Relaxed structures: R-3 ZnPtF6(01-12) on R-3 ZnPdF6(01-12)

1 cell of ZnPtF6(01-12) on 1 of ZnPdF6(01-12), with [2-1-10] along [2-1-10]; the film is strained by −0.4% and −0.7% in the plane and +0.2% along its normal. The learned potential PET-MAD placed the film on the substrate, for up to three pairs of terminations. DFT then relaxed up to 6 Å on each side of the interface, with the rest of the substrate held and the rest of the film rigid, and the same atoms of each slab alone.

The interface (66 F, 6 Pd, 5 Pt and 11 Zn atoms), relaxed in r2SCAN+rVV10:
88
Lattice="4.8644 0 0 0 5.3466 0 0 0 53.76" pbc="T T F"
F 0.698 2.516 7.076
F 3.981 0.674 8.219
F 3.308 3.334 8.231
Pd 4.851 2.309 8.779
Zn 2.501 4.956 8.972
F 1.531 1.282 9.305
F 0.833 3.961 9.316
F 4.111 2.07 10.592
F 3.252 4.756 10.764
F 0.893 0.148 11.878
F 1.63 2.868 11.905
Zn 4.852 1.846 12.442
Pd 2.436 4.516 12.486
F 3.228 0.827 13.034
F 3.995 3.555 13.05
F 1.665 4.279 14.223
F 0.767 1.618 14.315
F 3.301 2.342 15.488
F 4.069 5.07 15.504
Pd 0 1.382 16.062
Zn 2.432 4.055 16.062
F 1.563 0.421 16.635
F 0.796 3.04 16.619
F 4.097 1.145 17.808
F 3.2 3.83 17.9
F 1.636 1.936 19.089
F 0.869 4.555 19.073
Zn 0 0.921 19.646
Pd 2.432 3.594 19.646
F 3.995 2.634 20.22
F 3.228 5.253 20.204
F 1.665 3.358 21.393
F 0.767 0.697 21.485
F 3.301 1.421 22.657
F 4.069 4.149 22.673
Pd 4.863 0.458 23.227
Zn 2.433 3.131 23.233
F 0.796 2.112 23.781
F 1.557 4.842 23.797
F 4.102 0.217 24.971
F 3.188 2.899 25.073
F 1.631 1.007 26.266
F 0.874 3.624 26.252
Pd 2.431 2.659 26.822
Zn 4.862 5.333 26.813
F 3.989 1.692 27.386
F 3.237 4.311 27.375
F 1.677 2.424 28.57
F 0.77 5.108 28.657
F 3.278 0.455 29.832
F 4.077 3.166 29.849
Zn 2.431 2.172 30.418
Pt 4.863 4.846 30.421
F 0.789 1.178 30.992
F 1.584 3.889 31.004
F 4.088 4.588 32.183
F 3.206 1.923 32.263
F 1.635 0.006 33.449
F 0.849 2.642 33.433
Pt 2.428 1.682 34.029
Zn 4.859 4.359 34.029
F 4.019 0.737 34.621
F 3.235 3.344 34.614
F 1.633 1.453 35.79
F 0.782 4.117 35.859
F 4.055 2.22 37.032
F 3.258 4.822 37.029
Zn 2.429 1.21 37.629
Pt 4.857 3.882 37.63
F 0.803 0.197 38.224
F 1.587 2.937 38.231
F 4.066 3.652 39.401
F 3.214 0.969 39.47
F 0.826 1.675 40.64
F 1.623 4.42 40.643
Pt 2.42 0.738 41.226
Zn 0.007 3.403 41.266
F 3.218 2.409 41.83
F 3.99 5.118 41.852
F 1.581 0.485 42.968
F 0.766 3.154 43.119
F 4.038 1.202 44.377
F 3.286 3.887 44.396
Zn 2.349 0.232 44.756
Pt 4.864 2.879 44.941
F 1.569 1.871 45.51
F 0.841 4.543 45.522
F 4.134 2.632 46.666

The strained slab of R-3 ZnPtF6(01-12) alone (30 F, 5 Pt and 5 Zn atoms), relaxed in r2SCAN+rVV10:
40
Lattice="4.8644 0 0 0 5.3466 0 0 0 32" pbc="T T F"
F 0.717 5.134 6.974
F 3.279 0.532 8.134
F 4.001 3.21 8.107
Pt 4.849 4.868 8.696
Zn 2.502 2.17 8.877
F 1.566 3.857 9.226
F 0.817 1.197 9.252
F 4.093 4.575 10.519
F 3.265 1.908 10.668
F 0.868 2.632 11.785
F 1.637 5.343 11.808
Pt 2.434 1.665 12.406
Zn 4.848 4.346 12.356
F 4.02 0.72 12.99
F 3.236 3.327 12.983
F 1.634 1.435 14.159
F 0.783 4.099 14.228
F 4.056 2.203 15.401
F 3.259 4.805 15.399
Zn 2.43 1.192 15.998
Pt 4.858 3.865 15.999
F 0.804 0.179 16.594
F 1.588 2.919 16.601
F 3.215 0.952 17.839
F 4.066 3.635 17.77
F 0.827 1.658 19.009
F 1.624 4.402 19.012
Pt 2.421 0.72 19.596
Zn 0.008 3.386 19.635
F 3.219 2.391 20.199
F 3.991 5.1 20.221
F 1.582 0.468 21.337
F 0.767 3.136 21.488
F 4.039 1.184 22.746
F 3.287 3.869 22.765
Zn 2.35 0.215 23.125
Pt 0 2.861 23.31
F 1.57 1.854 23.88
F 0.842 4.526 23.891
F 4.135 2.615 25.035
